Relaxed structures: P6/mmm LaCu2(10-11) on Fm-3m NaBr(100)

4 cells of LaCu2(10-11) on 5 of NaBr(100), with [1-210] along [011]; the film is strained by −2.6% and −2.8% in the plane and +4.3% along its normal. The learned potential PET-MAD placed the film on the substrate, for up to three pairs of terminations. DFT then relaxed up to 6 Å on each side of the interface, with the rest of the substrate held and the rest of the film rigid, and the same atoms of each slab alone.

The interface (35 Br, 40 Cu, 20 La and 35 Na atoms), relaxed in r2SCAN+rVV10:
130
Lattice="4.165 0 0 0 20.8248 0 0 0 46.08" pbc="T T F"
Br 2.084 2.077 7.01
Br 2.084 6.242 7.01
Br 2.084 10.407 7.01
Br 2.084 14.572 7.01
Br 2.084 18.737 7.01
Na 0.003 4.162 7.14
Na 0.003 8.327 7.14
Na 0.003 12.492 7.14
Na 0.003 16.657 7.14
Na 0.003 20.822 7.14
Na 2.091 2.085 10.001
Br 0 4.162 10.038
Na 2.091 6.25 10.001
Br 0 8.327 10.038
Na 2.091 10.415 10.001
Br 0 12.492 10.038
Na 2.091 14.58 10.001
Br 0 16.657 10.038
Na 2.091 18.745 10.001
Br 0 20.822 10.038
Na 0 0 12.971
Br 2.083 2.083 12.971
Na 0 4.165 12.971
Br 2.083 6.247 12.971
Na 0 8.33 12.971
Br 2.083 10.412 12.971
Na 0 12.495 12.971
Br 2.083 14.577 12.971
Na 0 16.66 12.971
Br 2.083 18.742 12.971
Br 0 0 15.916
Na 2.083 2.083 15.916
Br 0 4.165 15.916
Na 2.083 6.247 15.916
Br 0 8.33 15.916
Na 2.083 10.412 15.916
Br 0 12.495 15.916
Na 2.083 14.577 15.916
Br 0 16.66 15.916
Na 2.083 18.742 15.916
Na 0 0 18.861
Br 2.083 2.083 18.861
Na 0 4.165 18.861
Br 2.083 6.247 18.861
Na 0 8.33 18.861
Br 2.083 10.412 18.861
Na 0 12.495 18.861
Br 2.083 14.577 18.861
Na 0 16.66 18.861
Br 2.083 18.742 18.861
Br 4.163 0.015 21.747
Na 2.081 2.111 21.711
Br 4.163 4.179 21.685
Na 2.081 6.242 21.763
Br 4.163 8.325 21.88
Na 2.081 14.595 21.857
Br 4.163 16.723 21.909
Na 2.081 18.776 21.88
Na 2.081 10.406 21.96
Br 4.163 12.473 21.986
Na 4.162 4.086 24.53
Na 4.162 0.323 24.573
Br 2.08 2.206 24.573
Br 2.08 5.986 24.676
Na 4.163 7.934 24.838
Br 2.079 14.741 24.759
Na 4.161 16.913 25.002
Br 2.08 19.139 24.991
Br 2.08 10.088 25.136
Na 4.161 12.553 25.195
Cu 2.077 1.38 27.685
Cu 2.078 11.887 27.703
Cu 4.161 6.685 27.823
La 2.079 4.558 27.884
La 2.078 14.854 27.893
La 4.161 9.78 28.005
Cu 4.16 16.883 28.026
La 4.16 19.962 28.028
Cu 4.16 2.335 28.376
Cu 4.16 12.783 28.41
Cu 2.078 7.584 28.546
Cu 2.078 17.83 28.696
Cu 4.16 4.151 30.107
Cu 4.16 14.584 30.145
Cu 2.077 9.353 30.238
Cu 2.077 19.744 30.246
La 2.077 1.919 30.71
La 4.16 7.114 30.819
La 2.078 12.342 30.765
La 4.16 17.546 30.927
Cu 2.078 4.957 31.188
Cu 4.16 10.176 31.232
Cu 2.078 15.381 31.216
Cu 4.16 20.603 31.213
Cu 4.16 1.447 33.07
Cu 2.078 6.653 33.07
Cu 4.16 11.859 33.07
Cu 2.078 17.066 33.07
La 4.16 4.475 33.553
La 2.077 9.681 33.553
La 4.16 14.887 33.553
La 2.077 20.093 33.553
Cu 2.077 2.292 34.032
Cu 4.159 7.498 34.032
Cu 2.077 12.704 34.032
Cu 4.159 17.91 34.032
Cu 2.078 3.888 35.972
Cu 4.161 9.094 35.972
Cu 2.078 14.301 35.972
Cu 4.161 19.507 35.972
La 4.159 1.701 36.159
La 2.076 6.908 36.159
La 4.159 12.114 36.159
La 2.076 17.32 36.159
Cu 4.16 4.676 37.06
Cu 2.078 9.882 37.06
Cu 4.16 15.089 37.06
Cu 2.078 20.295 37.06
Cu 2.076 1.612 38.422
Cu 4.159 6.818 38.422
Cu 2.076 12.024 38.422
Cu 4.159 17.231 38.422
Cu 4.155 2.683 38.913
Cu 2.073 7.889 38.913
Cu 4.155 13.095 38.913
Cu 2.073 18.301 38.913
La 2.071 4.72 39.172
La 4.154 9.926 39.172
La 2.071 15.133 39.172
La 4.154 20.339 39.172

The strained slab of P6/mmm LaCu2(10-11) alone (40 Cu and 20 La atoms), relaxed in r2SCAN+rVV10:
60
Lattice="4.165 0 0 0 20.8248 0 0 0 25.6" pbc="T T F"
Cu 2.078 1.48 7.083
Cu 4.161 6.687 7.083
Cu 2.078 11.893 7.083
Cu 4.161 17.099 7.083
La 2.078 4.565 7.225
La 4.161 9.771 7.225
La 2.078 14.977 7.225
La 4.161 20.183 7.225
Cu 4.161 2.414 7.762
Cu 2.078 7.62 7.762
Cu 4.161 12.826 7.762
Cu 2.078 18.032 7.762
Cu 4.161 4.263 9.421
Cu 2.078 9.469 9.421
Cu 4.161 14.675 9.421
Cu 2.078 19.882 9.421
La 2.079 2.039 10.062
La 4.161 7.245 10.062
La 2.079 12.451 10.062
La 4.161 17.657 10.062
Cu 2.079 5.088 10.464
Cu 4.161 10.294 10.464
Cu 2.079 15.5 10.464
Cu 4.161 20.707 10.464
Cu 4.162 1.599 12.309
Cu 2.079 6.806 12.309
Cu 4.162 12.012 12.309
Cu 2.079 17.218 12.309
La 4.161 4.627 12.792
La 2.079 9.833 12.792
La 4.161 15.039 12.792
La 2.079 20.245 12.792
Cu 2.078 2.444 13.272
Cu 4.161 7.65 13.272
Cu 2.078 12.856 13.272
Cu 4.161 18.063 13.272
Cu 2.08 4.04 15.212
Cu 4.162 9.247 15.212
Cu 2.08 14.453 15.212
Cu 4.162 19.659 15.212
La 4.16 1.854 15.399
La 2.078 7.06 15.399
La 4.16 12.266 15.399
La 2.078 17.472 15.399
Cu 4.162 4.829 16.3
Cu 2.079 10.035 16.3
Cu 4.162 15.241 16.3
Cu 2.079 20.447 16.3
Cu 2.078 1.764 17.662
Cu 4.16 6.97 17.662
Cu 2.078 12.177 17.662
Cu 4.16 17.383 17.662
Cu 4.157 2.835 18.153
Cu 2.075 8.041 18.153
Cu 4.157 13.247 18.153
Cu 2.075 18.453 18.153
La 2.073 4.872 18.412
La 4.155 10.079 18.412
La 2.073 15.285 18.412
La 4.155 20.491 18.412
